Relaxed surfaces of LaVO4 (P21/c)

Miller indices refer to the conventional cell with roughly a = 6.7 Å, b = 7.3 Å, c = 8.4 Å, beta = 125.8°. A slab's termination, or an adsorbate's site, needn't be the most stable one. Unless it was free, the lattice is the bulk crystal's, which may come from another functional.

A (011) slab (12 La, 48 O and 12 V atoms), relaxed in r2SCAN:
72
Lattice="6.7234 0 0 1.8192 9.9821 0 0 0 31.5945" pbc="T T F"
O 4.276 2.236 7.881
O 6.604 3.844 8.631
V 5.497 2.601 9.001
La 2.19 2.464 9.087
O 6.603 1.317 9.441
O 4.468 6.219 9.466
O 2.442 0.133 9.764
O 2.077 4.7 9.91
O 4.513 3.125 10.3
O 6.474 8.312 10.277
La 6.585 5.787 10.459
V 3.204 5.861 10.51
O 2.106 7.147 10.801
V 5.331 9.413 10.904
La 1.933 9.548 11.143
O 2.142 2.286 11.476
O 4.561 0.571 11.629
O 3.949 5.389 11.984
O 4.227 8.723 12.032
O 6.67 3.92 12.145
V 1.071 2.754 12.697
La 4.4 2.877 12.698
O 6.39 6.689 12.762
O 6.847 1.37 13.071
O 1.67 8.575 13.47
O 2.196 3.254 13.877
La 4.11 7.121 13.902
V 7.429 7.255 13.98
O 4.284 1.169 14.539
O 1.86 6.122 14.559
O 4.47 4.701 14.65
O 3.86 9.375 14.98
O 6.33 7.8 15.151
O 6.494 2.978 15.334
La 6.525 0.458 15.449
V 3.126 0.53 15.639
V 5.416 4.128 15.956
La 2.017 4.201 16.146
O 2.049 1.681 16.261
O 4.032 6.84 16.443
O 6.502 5.265 16.615
O 5.892 9.939 16.944
O 1.779 8.519 17.036
O 4.259 3.489 17.056
V 2.933 7.385 17.614
O 6.347 1.405 17.718
La 6.251 7.52 17.693
O 1.969 6.066 18.125
O 1.696 3.288 18.523
O 3.972 7.952 18.833
La 4.143 1.782 18.896
V 0.748 1.905 18.897
O 1.873 0.738 19.449
O 6.134 5.918 19.562
O 6.413 9.252 19.61
O 3.981 4.088 19.966
O 6.4 2.373 20.118
La 1.705 5.093 20.451
V 5.031 5.228 20.69
O 1.533 7.494 20.794
V 7.158 8.78 21.084
La 3.777 8.854 21.136
O 4.029 1.534 21.294
O 3.888 6.329 21.318
O 8.285 9.941 21.684
O 6.1 4.525 21.831
O 5.894 8.421 22.128
O 1.94 3.342 22.153
La 6.352 2.194 22.507
V 3.045 2.057 22.594
O 1.939 0.815 22.963
O 4.267 2.422 23.713

A (001) slab (8 La, 32 O and 8 V atoms), relaxed in r2SCAN:
48
Lattice="6.7234 0 0 0 7.2898 0 0 0 29.0308" pbc="T T F"
O 0.738 2.647 7.916
O 0.255 5.856 8.49
O 5.126 1.066 8.603
V 6.151 2.386 8.957
O 4.967 3.675 9.147
O 2.573 0.035 9.342
La 2.7 2.43 9.308
V 1.392 6.098 9.674
La 4.847 6.107 9.664
O 2.408 4.741 10.019
O 0.363 2.066 10.371
O 0.413 6.385 11.052
O 4.724 0.65 11.374
O 2.711 2.489 11.839
O 4.496 5.161 11.909
V 3.629 1.199 12.534
La 0.211 1.123 12.615
O 0.045 3.629 12.845
O 2.469 0.003 12.944
La 2.248 4.79 12.965
V 5.579 4.824 13.192
O 6.484 6.163 13.735
O 4.712 1.675 13.755
O 4.497 4.429 14.433
O 2.226 2.861 14.597
O 0.239 1.126 15.296
O 2.012 5.615 15.276
V 1.144 2.465 15.838
La 4.476 2.5 16.066
O 4.254 7.287 16.087
O 6.678 3.661 16.186
La 6.513 6.167 16.415
V 3.094 6.09 16.496
O 2.227 2.129 17.122
O 4.013 4.801 17.192
O 2 6.64 17.657
O 6.311 0.905 17.979
O 6.36 5.224 18.66
O 4.315 2.548 19.012
La 1.876 1.182 19.367
V 5.332 1.192 19.357
La 4.024 4.86 19.723
O 4.15 7.255 19.688
O 1.756 3.615 19.883
V 0.572 4.904 20.074
O 1.598 6.224 20.427
O 6.469 1.433 20.541
O 5.986 4.642 21.114

A (010) slab (8 La, 32 O and 8 V atoms), relaxed in r2SCAN:
48
Lattice="6.7234 0 0 1.8192 6.8192 0 0 0 30.244" pbc="T T F"
O 4.717 1.761 7.969
O 2.236 3.169 8.506
V 3.366 2.007 8.985
La 6.795 1.941 9.069
O 1.79 6.225 9.178
O 2.319 0.66 9.258
O 6.329 4.298 9.567
V 7.438 5.46 10.237
O 4.085 2.632 10.429
La 4.06 5.264 10.352
O 6.351 6.596 10.851
O 6.756 1.834 11.472
O 1.793 4.893 11.464
O 2.159 0.113 12.187
La 4.484 1.516 12.611
O 4.472 4.233 12.599
V 1.151 1.364 12.7
O 2.274 2.552 13.173
O 6.473 6.026 13.604
V 5.402 4.753 13.937
O 6.896 0.752 13.959
La 1.99 4.906 13.973
O 6.495 3.505 14.315
O 4.329 1.725 15.111
O 4.213 5.094 15.133
O 2.048 3.314 15.929
La 6.553 1.913 16.271
V 3.141 2.066 16.307
O 1.646 6.067 16.285
O 2.07 0.794 16.64
O 6.268 4.268 17.071
V 7.391 5.455 17.544
O 4.071 2.586 17.645
La 4.058 5.303 17.633
O 6.383 6.706 18.057
O 6.75 1.926 18.78
O 1.787 4.986 18.772
O 2.192 0.223 19.393
O 4.457 4.187 19.815
La 4.483 1.555 19.892
V 1.104 1.359 20.007
O 2.214 2.521 20.677
O 6.224 6.16 20.986
O 6.752 0.595 21.066
La 1.747 4.878 21.175
V 5.177 4.813 21.259
O 6.307 3.651 21.738
O 3.825 5.059 22.275

A (021) slab (16 La, 64 O and 16 V atoms), relaxed in r2SCAN:
96
Lattice="6.7234 0 0 -3.0849 15.4645 0 0 0 28.9701" pbc="T T F"
O -0.823 14.159 8.061
O -0.635 6.499 8.608
O 2.102 1.625 8.667
O 1.672 8.273 8.807
O -0.469 10.678 8.886
O -0.316 3.112 8.99
O 1.579 12.862 9.023
O 4.65 0.039 9.137
V 0.445 14.14 9.158
La -2.823 14.359 9.471
V 0.591 7.191 9.555
V 1.025 2.352 9.717
La 4.019 7.085 9.7
La 4.336 2.297 9.809
O 3.87 9.421 9.85
La 1.66 10.594 9.988
V -1.673 10.674 10.039
O 4.015 12.036 9.995
O 1.732 6.147 10.372
O 0.249 1.072 10.632
O -0.404 8.064 10.648
O -0.493 14.047 10.606
O 2.169 3.254 10.661
O 4.402 4.909 10.898
O -0.847 10.676 11.545
O 1.51 12.138 11.9
O 3.515 14.156 11.896
O 4.256 1.365 11.994
O -0.341 3.438 12.133
O 3.963 7.436 12.071
O 1.805 9.303 12.145
V 5.335 4.752 12.34
La 1.935 4.864 12.471
O -0.29 6.016 12.672
La -0.762 12.925 12.781
V 2.548 13.096 12.831
V 2.917 8.366 13.048
La -0.449 8.509 13.041
La -0.205 1.125 13.12
O -1.069 15.384 13.144
V 3.091 1.22 13.275
O 1.996 2.503 13.385
O 4.18 4.481 13.581
O 3.707 12.213 13.737
O 1.439 14.025 13.723
O 1.916 7.283 13.896
O 4.042 9.236 13.992
O -0.4 10.835 14.276
O 4.039 1.193 14.695
O -0.404 2.792 14.978
O 1.723 4.746 15.074
O -0.885 13.467 15.247
O 3.57 15.28 15.233
O -0.542 7.548 15.389
O 1.642 9.525 15.585
V 0.548 10.808 15.695
La 3.843 10.903 15.85
O 1.622 12.109 15.826
La 4.087 3.519 15.93
V 0.721 3.662 15.922
V -1.994 14.397 16.139
La 1.316 14.568 16.189
O 3.928 6.012 16.299
La 1.703 7.164 16.5
V 5.027 7.276 16.63
O 1.833 2.725 16.825
O 3.98 8.59 16.837
O -0.325 4.592 16.899
O -0.617 10.663 16.976
O 3.762 13.336 17.074
O -0.956 15.355 17.07
O 4.485 1.352 17.425
O -0.764 7.119 18.072
O 4.042 3.964 18.322
O 1.469 8.774 18.309
O 3.39 10.956 18.338
O 1.047 13.446 18.364
O 1.906 5.881 18.598
V 5.312 1.354 18.931
La 1.978 1.434 18.982
O 3.262 15.456 18.975
O -0.231 2.607 19.12
La -0.698 9.731 19.161
La -0.38 4.943 19.27
V 2.613 9.676 19.253
V 3.047 4.837 19.415
La 3.376 13.133 19.499
O -1.012 11.989 19.833
V 0.109 13.353 19.812
O -1.026 14.631 19.947
O 3.954 8.916 19.98
O 4.107 1.35 20.084
O 1.966 3.755 20.163
O 1.537 10.403 20.303
O 4.273 5.529 20.363
O 1.377 13.333 20.909
